Relaxed structures from a DFT study of the I2 stacking fault on (0001) in a random wurtzite Zn0.917Cd0.083O alloy

They can include metastable forms and reference structures, such as a clean host or a free molecule. Learned potentials proposed many of the starting structures, and made any amorphous part.

The alloy (Cd6O72Zn66), relaxed in r2SCAN:
144
Lattice="9.7978 -5.6568 0 0 11.3136 0 -1.633 -0.9428 15.7807" pbc="T T T"
Zn 9.759 -5.627 0.332
Zn 8.192 -2.835 0.324
Zn 3.275 0.023 0.277
Zn 6.573 -0.012 0.287
Zn 1.646 2.818 0.346
Zn 8.094 2.839 0.336
Zn 4.899 2.87 0.277
Zn -0.005 5.583 0.332
Zn 6.515 5.681 0.341
Zn 4.967 -2.804 0.356
Zn 3.289 5.605 0.353
Cd 1.578 8.506 0.358
O 3.112 -0.11 2.241
O 4.904 3.019 2.246
O 8.224 -2.86 2.309
O 4.9 -2.817 2.339
O 6.709 -0.086 2.271
O -0.036 -0.027 2.315
O 1.648 2.809 2.341
O 8.15 2.851 2.324
O 0.057 5.617 2.321
O 3.266 5.673 2.333
O 6.52 5.699 2.325
O 1.592 8.468 2.542
Zn 8.162 -4.725 2.95
Zn 6.58 -1.951 2.909
Zn 1.585 0.913 2.939
Cd 4.893 0.948 2.886
Zn 8.257 0.964 2.909
Zn 3.263 -1.917 3.005
Zn 0.02 3.753 2.983
Zn 3.252 3.807 2.961
Zn 6.544 3.825 2.967
Zn 1.65 6.567 3.005
Zn 4.885 6.611 2.967
Zn -0.042 9.442 3.031
O 8.165 -4.763 4.925
O 6.526 -2.065 4.866
O 1.602 0.933 4.918
O 8.314 1.045 4.877
O 3.255 3.804 4.937
O 3.282 -1.874 4.985
O 4.744 1.03 5.05
O -0.006 3.769 4.985
O 6.53 3.764 4.952
O 1.684 6.603 4.979
O 4.888 6.568 4.951
O 0.007 9.453 5.01
Zn 1.662 2.807 5.535
Zn 4.883 -2.872 5.585
Zn 8.164 -2.895 5.551
Zn -0.004 0.019 5.6
Zn 3.193 -0.005 5.63
Cd 6.559 -0.024 5.589
Zn 4.873 2.891 5.612
Zn 8.172 2.866 5.612
Zn 0.052 5.681 5.56
Zn 3.275 5.654 5.627
Zn 6.527 5.656 5.569
Zn 1.642 8.485 5.575
O 8.003 -2.92 7.513
O 1.783 2.739 7.498
O 6.505 5.65 7.547
O 0.011 5.831 7.523
O 4.872 -2.846 7.564
O -0.004 0.042 7.578
O 3.271 -0.018 7.605
O 4.914 2.822 7.585
O 8.154 2.863 7.609
O 3.254 5.652 7.614
O 1.653 8.507 7.569
O 6.522 -0.022 7.766
Zn 8.125 -4.754 8.216
Zn 3.278 -1.888 8.212
Zn 1.653 0.919 8.229
Zn 4.872 0.956 8.24
Zn 8.158 0.975 8.221
Cd -0.005 3.762 8.19
Zn 3.297 3.76 8.217
Zn 6.505 3.794 8.199
Zn 1.651 6.649 8.238
Zn 4.901 6.599 8.202
Zn 0.026 9.459 8.153
Zn 6.477 -1.932 8.262
O 0.137 9.538 10.119
O 8.151 -4.723 10.197
O 3.314 -1.862 10.194
O 6.525 -1.943 10.237
O 8.164 0.782 10.176
O 1.665 0.969 10.205
O 4.892 0.957 10.227
O 3.236 3.763 10.192
O 6.374 3.869 10.161
O 1.625 6.609 10.248
O 4.894 6.628 10.18
O 0.003 3.717 10.367
Zn 6.497 -0.05 10.811
Zn 3.27 0.005 10.848
Zn 0.022 0.062 10.815
Cd 8.166 2.848 10.841
Zn 3.296 5.643 10.78
Zn 1.679 8.534 10.795
Zn 8.144 -2.861 10.891
Zn 4.886 -2.839 10.867
Zn 1.659 2.815 10.898
Zn 4.856 2.831 10.853
Zn -0.001 5.614 10.865
Zn 6.503 5.7 10.858
O 3.452 5.569 12.742
O 4.877 -2.842 12.848
O 3.259 0.032 12.831
O 6.469 -0.037 12.8
O 0.002 0.069 12.793
O 4.934 2.806 12.835
O -0.157 5.577 12.83
O 6.573 5.641 12.839
O 1.631 8.68 12.763
O 8.137 -2.855 12.866
O 1.651 2.843 12.876
O 8.167 2.813 13.022
Cd 1.664 6.606 13.413
Zn -0.012 9.519 13.442
Zn 8.175 -4.72 13.494
Zn 6.518 -1.899 13.459
Zn 3.288 -1.836 13.473
Zn 4.893 0.937 13.467
Zn 8.066 0.893 13.489
Zn 1.634 0.955 13.476
Zn -0.022 3.724 13.484
Zn 3.309 3.749 13.461
Zn 6.515 3.779 13.518
Zn 4.957 6.594 13.482
O 6.536 -1.924 15.441
O -0.021 -1.71 15.401
O 3.291 3.793 15.436
O 8.182 -4.699 15.477
O 3.279 -1.875 15.469
O 7.98 0.829 15.46
O 4.862 0.929 15.462
O 1.645 0.968 15.466
O 0.017 3.754 15.481
O 6.504 3.779 15.503
O 4.935 6.608 15.468
O 1.773 6.535 15.583

The alloy (Cd6O72Zn66), relaxed in r2SCAN:
144
Lattice="9.7978 -5.6568 0 0 11.3136 0 0 1.8856 15.7833" pbc="T T T"
Zn 8.173 -2.816 0.324
Cd 3.278 0.002 0.348
Zn 6.588 0.009 0.31
Zn 1.606 2.847 0.316
Zn 4.891 2.847 0.256
Zn 8.189 2.815 0.3
Zn 0.031 5.636 0.328
Zn 6.519 5.712 0.289
Zn 9.739 5.654 0.34
Zn 3.27 5.632 0.383
Zn 1.6 8.44 0.376
Zn 4.959 8.476 0.355
O 4.733 2.715 2.223
O 8.162 -2.79 2.311
O 6.52 0.004 2.297
O 8.32 2.744 2.286
O 1.6 2.795 2.301
O 0.055 5.622 2.314
O 9.78 5.678 2.327
O 6.524 5.864 2.255
O 4.911 8.532 2.333
O 3.275 5.631 2.375
O 1.668 8.457 2.362
O 3.234 -0.019 2.526
Zn 8.199 0.87 2.893
Zn 3.213 3.732 2.948
Zn 0.004 3.754 2.946
Cd 6.502 3.788 2.879
Zn 0.066 9.454 2.93
Zn 6.539 -1.868 2.969
Zn 4.902 0.915 3.001
Zn 1.597 0.95 3.018
Zn 1.643 6.583 2.994
Zn 4.872 6.66 2.959
Zn 8.175 6.656 2.967
Zn 3.279 9.396 3.008
O 6.526 -1.914 4.95
O 8.15 0.756 4.853
O 0.001 3.719 4.921
O 3.233 3.757 4.925
O 4.883 6.639 4.937
O 0.139 9.533 4.895
O 1.64 0.967 5
O 4.918 0.957 4.979
O 6.368 3.861 5.045
O 1.623 6.597 4.997
O 8.161 6.596 4.953
O 3.316 9.435 4.98
Zn 9.789 -0.07 5.545
Zn 3.294 5.634 5.536
Zn 8.162 -2.828 5.572
Zn 3.276 0.004 5.572
Zn 6.513 -0.044 5.592
Zn 1.626 2.843 5.602
Zn 4.825 2.824 5.639
Cd 8.178 2.798 5.579
Zn 6.501 5.722 5.607
Zn 1.683 8.513 5.559
Zn 4.909 8.488 5.624
Zn 0.007 11.358 5.615
O 8.139 -2.833 7.549
O 9.631 -0.096 7.508
O 3.417 5.565 7.501
O 1.646 8.664 7.523
O 3.288 0.025 7.564
O 6.505 -0.016 7.569
O 4.904 2.811 7.614
O 1.628 2.869 7.58
O 6.545 5.65 7.58
O 9.788 5.696 7.611
O 4.888 8.484 7.609
O 8.153 2.808 7.756
Zn 6.532 -1.888 8.204
Zn 9.76 -1.925 8.222
Zn 4.908 0.94 8.218
Zn 1.662 0.973 8.155
Zn 3.282 3.747 8.236
Zn 6.509 3.787 8.244
Zn 9.789 3.802 8.215
Cd 1.623 6.591 8.176
Zn 4.931 6.593 8.212
Zn 8.134 6.622 8.195
Zn 3.287 9.481 8.237
Zn 8.114 0.903 8.26
O 1.778 1.048 10.119
O 6.523 -1.863 10.182
O 9.79 -1.897 10.205
O 8.171 0.895 10.234
O 4.945 0.962 10.199
O 3.291 3.792 10.216
O 6.535 3.785 10.233
O 4.872 6.6 10.187
O 8 6.696 10.155
O 0.002 9.263 10.169
O 3.261 9.442 10.244
O 1.631 6.548 10.353
Zn 3.311 0.044 10.813
Zn 6.533 -0.008 10.842
Zn 4.91 2.834 10.838
Zn 8.142 2.782 10.832
Zn 1.652 2.873 10.834
Zn 4.92 8.475 10.798
Cd -0.001 11.332 10.82
Zn 8.137 -2.789 10.851
Zn 9.782 -0.033 10.897
Zn 3.291 5.654 10.872
Zn 6.484 5.663 10.857
Zn 1.64 8.445 10.858
O 8.2 -2.852 12.831
O 6.551 -0.008 12.815
O 3.263 0.191 12.783
O 1.623 2.845 12.82
O 8.129 2.803 12.827
O 4.905 2.86 12.824
O 6.544 5.641 12.839
O 3.283 5.686 12.844
O 1.492 8.407 12.819
O 5.059 8.408 12.766
O 9.78 -0.037 12.875
O 9.773 5.638 12.993
Zn 6.591 -1.878 13.449
Zn 4.952 0.98 13.431
Zn 3.261 3.791 13.408
Zn 8.168 0.934 13.479
Zn 1.599 0.979 13.492
Zn 9.738 3.735 13.502
Zn 0.002 3.75 13.496
Zn 6.534 3.77 13.468
Zn 1.62 6.556 13.477
Zn 4.924 6.58 13.481
Zn 8.136 6.603 13.511
Cd 3.282 9.442 13.48
O 6.564 -1.861 15.427
O 5.055 0.872 15.399
O 3.239 3.919 15.369
O 9.79 -1.9 15.482
O 8.205 0.943 15.468
O 9.796 3.729 15.483
O 6.537 3.779 15.467
O 1.655 6.61 15.471
O 4.904 6.631 15.472
O 8.116 6.591 15.501
O 1.486 12.167 15.462
O 3.286 9.428 15.664

The alloy (Cd6O72Zn66), relaxed in r2SCAN:
144
Lattice="9.7978 -5.6568 0 0 11.3136 0 1.633 -0.9428 15.7816" pbc="T T T"
Zn 9.794 -5.652 0.342
Zn 8.216 -2.824 0.312
Zn 3.249 0.031 0.328
Zn 6.534 0.03 0.257
Zn 1.66 2.807 0.324
Zn 4.909 2.829 0.34
Zn 8.155 2.88 0.29
Zn 0.037 5.623 0.299
Zn 6.548 5.645 0.326
Cd 4.918 -2.799 0.368
Zn 3.252 5.571 0.365
Zn 1.545 8.502 0.375
O 6.372 -0.109 2.223
O 9.785 -5.621 2.327
O 8.147 -2.828 2.3
O 9.966 -0.098 2.284
O 3.236 -0.029 2.31
O 1.685 2.786 2.309
O 4.908 2.813 2.335
O 8.155 3.028 2.259
O 6.521 5.698 2.306
O 3.314 5.603 2.351
O 1.602 8.512 2.361
O 4.869 8.472 2.546
Zn 9.83 -1.97 2.895
Zn 1.631 0.921 2.949
Zn 4.853 0.918 2.936
Cd 8.152 0.952 2.877
Zn 6.502 3.829 2.95
Zn 1.716 6.617 2.918
Zn 8.149 -4.704 2.96
Zn 6.537 -1.907 3.009
Zn 3.274 3.738 2.995
Zn 9.794 3.828 2.987
Zn 4.903 6.57 3.01
Zn 3.226 9.438 3.025
O 9.783 -2.077 4.854
O 1.632 0.89 4.925
O 4.869 0.934 4.915
O 6.513 3.81 4.927
O 8.151 6.567 4.944
O 1.778 6.698 4.887
O 3.274 -1.862 5.007
O 6.551 -1.871 4.985
O 8.005 1.03 5.044
O 3.255 3.763 4.995
O 9.789 3.767 4.969
O 4.947 6.603 4.982
Zn 4.928 2.807 5.536
Zn 8.145 -2.877 5.591
Zn 4.908 -2.827 5.574
Zn 3.263 0.017 5.594
Zn 6.458 -0.002 5.635
Cd 9.817 -0.033 5.575
Zn 1.623 2.757 5.551
Zn 8.127 2.891 5.608
Zn 3.316 5.678 5.562
Zn 6.539 5.655 5.627
Zn 9.789 5.66 5.576
Zn 1.64 8.523 5.608
O 1.467 2.736 7.513
O 5.051 2.739 7.499
O 3.278 5.828 7.526
O 4.92 -2.807 7.568
O 8.138 -2.846 7.569
O 3.264 0.041 7.571
O 6.538 -0.016 7.611
O 8.176 2.824 7.582
O 6.521 5.653 7.612
O 9.771 5.654 7.554
O 1.625 8.521 7.605
O 9.788 -0.023 7.753
Zn 3.293 -1.853 8.152
Zn 6.542 -1.888 8.214
Zn 1.601 0.902 8.216
Zn 4.914 0.92 8.23
Zn 8.146 0.958 8.237
Cd 3.26 3.758 8.189
Zn 6.562 3.763 8.22
Zn 9.772 3.79 8.19
Zn 1.624 6.632 8.215
Zn 4.917 6.649 8.237
Zn 8.162 6.598 8.208
Zn 9.744 -1.926 8.264
O 3.407 -1.773 10.116
O 8.152 -4.688 10.188
O 6.579 -1.862 10.197
O 9.796 -1.933 10.241
O 1.639 0.934 10.197
O 4.922 0.969 10.206
O 8.174 0.962 10.224
O 6.503 3.768 10.196
O 9.648 3.861 10.151
O 1.631 6.443 10.169
O 4.891 6.607 10.245
O 3.27 3.712 10.367
Zn 9.781 -5.615 10.823
Zn 4.94 -2.785 10.794
Zn 3.295 0.05 10.847
Zn 6.543 0.018 10.819
Zn 9.774 -0.043 10.834
Zn 6.553 5.643 10.802
Cd 1.644 8.505 10.846
Zn 8.158 -2.834 10.859
Zn 1.612 2.794 10.893
Zn 4.929 2.815 10.899
Zn 8.125 2.838 10.851
Zn 3.262 5.613 10.853
O 9.858 -5.671 12.795
O 8.154 -2.833 12.842
O 4.892 -2.648 12.761
O 3.281 0.032 12.834
O 9.758 -0.019 12.83
O 6.543 0.069 12.795
O 8.197 2.83 12.832
O 3.091 5.562 12.811
O 6.689 5.574 12.773
O 1.594 2.79 12.869
O 4.922 2.838 12.876
O 1.651 8.474 13.024
Zn 8.242 -4.726 13.428
Zn 6.55 -1.806 13.399
Cd 4.889 6.6 13.442
Zn 9.786 -1.89 13.474
Zn 3.271 -1.828 13.521
Zn 1.647 0.924 13.494
Zn 4.917 0.95 13.482
Zn 8.167 0.961 13.464
Zn 3.242 3.713 13.461
Zn 6.57 3.744 13.494
Zn 9.795 3.794 13.487
Zn 1.566 6.566 13.524
O 8.311 -4.779 15.398
O 6.51 -1.72 15.362
O 3.272 3.722 15.449
O 3.266 -1.882 15.506
O 9.803 -1.882 15.471
O 1.669 0.933 15.478
O 11.383 0.915 15.514
O 4.921 0.958 15.467
O 8.173 0.979 15.459
O 6.545 3.77 15.482
O 9.809 3.803 15.461
O 4.735 6.505 15.614

The alloy (Cd6O72Zn66), relaxed in r2SCAN:
144
Lattice="9.7978 -5.6568 0 0 11.3136 0 0 -1.8856 15.7811" pbc="T T T"
Zn 6.577 -1.93 0.25
Zn 8.162 -4.741 0.303
Zn 9.787 -1.88 0.328
Zn 1.6 1.018 0.345
Zn 4.883 1.019 0.254
Zn 8.188 0.952 0.279
Zn 6.539 3.749 0.348
Zn 3.25 3.778 0.317
Zn 9.771 3.764 0.31
Zn 1.612 6.552 0.347
Cd 3.286 -1.851 0.363
Zn 4.967 6.527 0.364
O 6.528 -2.081 2.224
O 4.703 1.058 2.222
O 8.173 -4.797 2.279
O 9.782 -1.881 2.325
O 1.591 0.981 2.331
O 8.302 1.013 2.252
O 6.541 3.737 2.333
O 3.221 3.804 2.31
O 1.677 6.62 2.327
O 4.94 6.554 2.346
O 0.038 9.413 2.308
O 3.288 -1.874 2.542
Zn 8.183 -2.921 2.879
Zn 0.007 -0.032 2.934
Cd 6.482 -0.005 2.864
Zn 4.858 2.886 2.941
Zn 0.058 5.67 2.919
Zn 4.912 -2.896 3.01
Zn 3.203 0.042 2.994
Zn 8.202 2.845 2.96
Zn 1.618 2.854 2.979
Zn 6.559 5.616 2.976
Zn 3.286 5.672 2.952
Zn 1.631 8.471 3.018
O 8.151 -3.02 4.846
O 0.004 -0.056 4.918
O 4.88 2.874 4.924
O 3.316 5.686 4.938
O 0.131 5.751 4.889
O 4.921 -2.831 4.994
O 3.229 0.018 4.969
O 6.361 0.084 5.037
O 1.621 2.844 4.987
O 8.165 2.813 4.952
O 6.533 5.615 4.959
O 1.646 8.492 5.007
Zn 9.794 -3.841 5.536
Zn 1.692 4.759 5.549
Zn 6.521 -3.828 5.595
Zn 4.818 -0.955 5.634
Cd 8.17 -0.98 5.573
Zn 1.629 -0.938 5.597
Zn 3.288 1.894 5.555
Zn 6.495 1.949 5.596
Zn 4.897 4.725 5.612
Zn 8.171 4.701 5.574
Zn 3.281 7.547 5.602
Zn 0.009 7.576 5.615
O 9.631 -3.863 7.5
O 3.412 1.807 7.513
O 1.654 4.899 7.515
O 6.506 -3.788 7.573
O 4.904 -0.961 7.613
O 1.628 -0.905 7.578
O 6.543 1.88 7.573
O 9.791 1.924 7.612
O 4.884 4.716 7.601
O 8.139 4.707 7.55
O 3.29 7.567 7.584
O 8.155 -0.964 7.752
Zn 9.761 -5.694 8.212
Zn 4.915 -2.828 8.228
Zn 3.282 -0.019 8.226
Zn 6.509 0.016 8.236
Zn 9.79 0.03 8.208
Cd 1.616 2.828 8.181
Zn 4.933 2.825 8.213
Zn 8.135 2.847 8.191
Zn 6.532 5.652 8.2
Zn 1.661 8.518 8.164
Zn 8.114 -2.869 8.261
Zn 3.289 5.709 8.251
O 1.779 8.595 10.129
O 9.787 -5.664 10.194
O 8.163 -2.875 10.236
O 4.947 -2.804 10.211
O 3.292 0.028 10.206
O 6.537 0.016 10.225
O 4.868 2.822 10.186
O 8.004 2.923 10.152
O 0.002 5.496 10.162
O 6.522 5.681 10.179
O 3.263 5.674 10.258
O 1.634 2.771 10.356
Zn 8.142 -0.986 10.828
Zn 1.653 -0.882 10.824
Zn 4.908 -0.924 10.834
Zn 1.634 4.67 10.849
Zn 4.927 4.694 10.79
Zn 8.139 4.754 10.844
Cd 0.001 7.562 10.826
Zn 3.312 7.595 10.825
Zn 6.53 -3.783 10.857
Zn 9.778 -3.803 10.89
Zn 3.292 1.878 10.895
Zn 6.486 1.892 10.851
O 6.535 -3.791 12.838
O 8.134 -0.961 12.824
O 1.622 -0.887 12.804
O 4.901 -0.883 12.817
O 6.557 1.871 12.829
O 1.479 4.624 12.806
O 5.069 4.603 12.752
O 8.204 4.691 12.823
O 3.267 7.742 12.804
O 9.764 -3.801 12.864
O 3.277 1.904 12.873
O 0.003 7.538 13.002
Zn 4.953 -2.755 13.429
Zn 6.583 5.635 13.449
Cd 3.287 5.651 13.415
Zn 9.793 -5.664 13.493
Zn 8.16 -2.83 13.469
Zn 3.256 0.013 13.455
Zn 6.541 0.008 13.465
Zn 9.747 -0.026 13.496
Zn 1.602 2.781 13.477
Zn 4.935 2.787 13.496
Zn 8.145 2.832 13.502
Zn 1.609 8.573 13.485
O 1.501 -2.711 15.449
O 5.063 -2.725 15.398
O 3.226 0.021 15.432
O 6.536 5.617 15.425
O 9.758 -5.634 15.472
O 8.185 -2.818 15.455
O 6.558 0.01 15.453
O 1.614 2.802 15.465
O 4.912 2.777 15.478
O 8.135 2.813 15.479
O 0.031 5.655 15.47
O 3.3 5.485 15.58

The alloy (Cd6O72Zn66), relaxed in r2SCAN:
144
Lattice="9.7978 -5.6568 0 0 11.3136 0 1.633 0.9428 15.7801" pbc="T T T"
Zn 9.789 3.788 0.25
Zn 6.588 -1.9 0.316
Zn 9.787 -1.912 0.296
Cd 3.295 -1.833 0.334
Zn 8.148 0.897 0.269
Zn 1.627 1.001 0.34
Zn 4.934 1.001 0.327
Zn 3.254 3.79 0.313
Zn 6.495 3.791 0.28
Zn 8.166 6.591 0.339
Zn 1.579 6.54 0.372
Zn 4.932 6.547 0.377
O 8.15 0.753 2.239
O 9.97 3.849 2.232
O 6.356 3.873 2.244
O 9.795 -1.964 2.275
O 6.55 -1.925 2.302
O 1.677 0.953 2.322
O 4.91 0.957 2.318
O 3.225 3.807 2.307
O 8.182 6.57 2.326
O 1.606 6.595 2.367
O 4.881 6.612 2.361
O 3.34 9.467 2.506
Zn 9.795 -0.095 2.896
Zn 1.634 2.825 2.94
Zn 4.836 2.843 2.936
Cd 8.155 2.831 2.868
Zn 8.171 -2.86 2.956
Zn 6.502 -0.052 2.95
Zn 3.291 0.044 3.023
Zn 3.253 5.67 2.983
Zn 6.524 5.694 2.963
Zn 9.845 5.678 2.952
Zn 1.697 8.493 2.954
Zn 4.95 8.475 3.005
O 8.155 -2.871 4.942
O 9.768 -0.198 4.859
O 6.525 0.001 4.94
O 1.632 2.783 4.921
O 4.861 2.828 4.918
O 9.805 5.643 4.946
O 6.527 5.688 4.942
O 1.757 8.574 4.927
O 3.291 0.034 5.009
O 8 2.91 5.039
O 3.255 5.662 4.995
O 4.962 8.501 4.983
Zn 1.621 4.652 5.546
Zn 4.926 4.701 5.537
Zn 9.796 -3.78 5.563
Zn 8.121 -0.997 5.574
Zn 4.907 -0.941 5.603
Cd 9.798 1.838 5.592
Zn 3.258 1.912 5.603
Zn 6.45 1.871 5.611
Zn 8.146 4.769 5.607
Zn 6.543 7.534 5.632
Zn 3.325 7.578 5.562
Zn 1.656 10.413 5.611
O 9.771 -3.779 7.541
O 1.464 4.622 7.509
O 5.051 4.626 7.499
O 3.286 7.722 7.528
O 8.13 -0.959 7.555
O 4.921 -0.918 7.585
O 3.261 1.927 7.58
O 6.538 1.863 7.592
O 8.181 4.706 7.582
O 6.52 7.538 7.616
O 1.63 10.413 7.612
O 9.785 1.862 7.767
Zn 8.167 -2.829 8.195
Zn 3.294 0.036 8.17
Zn 6.546 0.002 8.225
Zn 1.592 2.789 8.213
Zn 4.921 2.805 8.221
Zn 8.137 2.841 8.237
Cd 3.257 5.647 8.178
Zn 6.565 5.645 8.217
Zn 9.772 5.679 8.194
Zn 1.625 8.517 8.208
Zn 9.738 -0.046 8.26
Zn 4.922 8.536 8.251
O 3.411 0.109 10.136
O 8.156 -2.803 10.172
O 9.793 -0.05 10.236
O 6.58 0.026 10.205
O 1.62 2.816 10.194
O 8.166 2.844 10.226
O 4.929 2.855 10.197
O 6.498 5.65 10.193
O 9.638 5.755 10.156
O 1.633 8.325 10.165
O 4.893 8.501 10.258
O 3.268 5.6 10.356
Zn 4.949 -0.894 10.821
Zn 9.773 1.841 10.824
Zn 6.539 1.902 10.838
Zn 3.291 1.951 10.821
Zn 8.12 4.72 10.849
Zn 6.561 7.529 10.788
Cd 1.631 10.388 10.832
Zn 9.766 -3.727 10.851
Zn 8.158 -0.959 10.856
Zn 1.613 4.679 10.882
Zn 4.921 4.699 10.896
Zn 3.264 7.498 10.85
O 9.826 -3.784 12.83
O 8.162 -0.97 12.832
O 4.914 -0.75 12.799
O 6.536 1.944 12.817
O 9.762 1.864 12.822
O 3.271 1.951 12.801
O 8.188 4.704 12.83
O 3.102 7.453 12.81
O 6.703 7.454 12.752
O 1.603 4.674 12.855
O 4.904 4.721 12.874
O 1.63 10.361 13.013
Zn 9.79 -0.015 13.445
Zn 3.251 0.089 13.445
Zn 6.595 0.074 13.436
Cd 4.91 8.475 13.426
Zn 8.212 -2.84 13.489
Zn 1.633 2.811 13.486
Zn 4.905 2.836 13.488
Zn 8.171 2.837 13.464
Zn 3.232 5.607 13.473
Zn 6.556 5.63 13.462
Zn 9.775 5.671 13.502
Zn 1.571 8.45 13.513
O 9.823 -0.026 15.419
O 3.155 0.125 15.399
O 6.719 0.111 15.401
O 6.507 5.652 15.434
O 8.159 -2.845 15.476
O 1.612 2.816 15.463
O 4.911 2.839 15.475
O 8.194 2.858 15.451
O 3.243 5.627 15.461
O 9.763 5.666 15.482
O 1.623 8.473 15.499
O 4.887 8.319 15.594

The alloy (Cd6O72Zn66), relaxed in r2SCAN:
144
Lattice="9.7978 -5.6568 0 0 11.3136 0 -1.633 0.9428 15.7817" pbc="T T T"
Zn 3.226 3.804 0.243
Zn 8.18 -4.715 0.334
Zn 6.574 -1.918 0.281
Zn 8.151 0.938 0.332
Zn 1.624 1.011 0.346
Zn 4.921 0.958 0.253
Zn -0.02 3.786 0.329
Zn 6.569 3.78 0.288
Zn -0.019 9.444 0.287
Cd 3.294 -1.859 0.366
Zn 1.57 6.542 0.378
Zn 4.959 6.527 0.376
O 4.885 0.765 2.224
O 3.077 3.892 2.215
O 8.208 -4.724 2.317
O 6.527 -1.973 2.263
O 8.14 0.938 2.326
O 1.654 0.964 2.332
O -0.053 3.796 2.318
O 6.69 3.842 2.258
O 0.067 9.453 2.279
O 1.567 6.614 2.365
O 4.931 6.56 2.361
O 3.287 9.403 2.54
Zn 8.158 -2.855 2.939
Zn 6.53 -0.095 2.871
Cd 4.859 2.845 2.87
Zn 8.252 2.84 2.898
Zn 1.572 2.853 2.937
Zn 3.233 5.716 2.944
Zn 0.033 -0.004 2.959
Zn 3.249 -0.004 3.015
Zn -0.04 5.655 2.995
Zn 6.589 5.668 2.982
Zn 4.931 8.437 3.013
Zn 1.623 8.479 3.004
O 6.505 -0.194 4.839
O 8.165 -2.887 4.919
O 1.599 2.833 4.918
O 8.313 2.92 4.872
O 3.251 5.696 4.931
O 0.035 0.011 4.954
O 3.271 0.028 4.995
O 4.737 2.92 5.043
O 6.547 5.636 4.968
O -0.024 5.653 5.001
O 4.907 8.437 4.995
O 1.667 8.502 4.984
Zn 8.142 -1.019 5.544
Zn 1.655 4.706 5.539
Zn 4.867 -0.991 5.586
Zn 1.649 -0.94 5.602
Zn 0.001 1.888 5.576
Zn 3.187 1.897 5.641
Cd 6.549 1.851 5.558
Zn 8.203 4.747 5.598
Zn 4.87 4.783 5.607
Zn 3.263 7.545 5.623
Zn 6.544 7.522 5.592
Zn 0.048 7.564 5.568
O 7.995 -1.037 7.506
O 1.781 4.628 7.501
O 0.013 7.716 7.529
O 4.866 -0.958 7.567
O 1.653 -0.918 7.584
O -0.001 1.921 7.559
O 3.27 1.871 7.616
O 4.912 4.711 7.583
O 8.167 4.751 7.597
O 3.249 7.539 7.612
O 6.511 7.531 7.565
O 6.521 1.865 7.738
Zn 8.135 -2.87 8.213
Zn 0.027 0.036 8.167
Zn 3.279 0.002 8.226
Zn 1.645 2.808 8.228
Zn 4.88 2.844 8.235
Zn 8.152 2.86 8.205
Cd -0.014 5.643 8.187
Zn 3.296 5.648 8.218
Zn 6.511 5.669 8.195
Zn 1.652 8.534 8.246
Zn 4.898 8.481 8.195
Zn 6.475 -0.038 8.254
O 0.144 0.114 10.13
O 4.888 -2.806 10.175
O 8.16 -2.837 10.193
O 3.313 0.023 10.209
O 6.528 -0.045 10.228
O 8.162 2.668 10.159
O 4.905 2.844 10.224
O 1.658 2.858 10.205
O 3.233 5.65 10.194
O 6.379 5.75 10.157
O 1.628 8.499 10.253
O 0.002 5.601 10.366
Zn 6.506 -3.727 10.84
Zn 4.899 -0.958 10.85
Zn 1.678 -0.897 10.816
Zn 6.509 1.841 10.83
Zn 0.022 1.948 10.833
Zn 3.275 1.904 10.83
Zn 4.856 4.72 10.848
Cd 8.172 4.728 10.836
Zn -0.002 7.504 10.848
Zn 3.292 7.527 10.794
Zn 8.139 -0.976 10.884
Zn 1.658 4.703 10.903
O 6.572 -3.778 12.82
O 4.909 -0.969 12.828
O 1.631 -0.758 12.792
O -0.003 1.947 12.814
O 3.271 1.943 12.813
O 6.499 1.867 12.824
O 4.929 4.703 12.829
O 3.434 7.447 12.76
O -0.164 7.469 12.805
O 8.12 -0.975 12.857
O 1.642 4.729 12.884
O 8.171 4.704 13.012
Zn 3.32 0.059 13.399
Zn -0.046 5.619 13.449
Cd 1.645 8.474 13.445
Zn 4.952 -2.844 13.471
Zn 8.164 -2.832 13.501
Zn 6.52 -0.001 13.475
Zn -0.016 0.086 13.475
Zn 1.636 2.835 13.473
Zn 4.908 2.836 13.463
Zn 8.101 2.798 13.524
Zn 3.305 5.624 13.481
Zn 6.521 5.676 13.483
O -0.11 0.119 15.436
O 3.429 0.063 15.356
O -0.051 5.648 15.429
O 8.15 -2.8 15.482
O 6.541 0.016 15.458
O 1.638 2.837 15.46
O 4.922 2.849 15.452
O 8.152 2.826 15.506
O 3.282 5.616 15.464
O 6.529 5.688 15.454
O 4.904 8.453 15.455
O 1.636 8.291 15.613
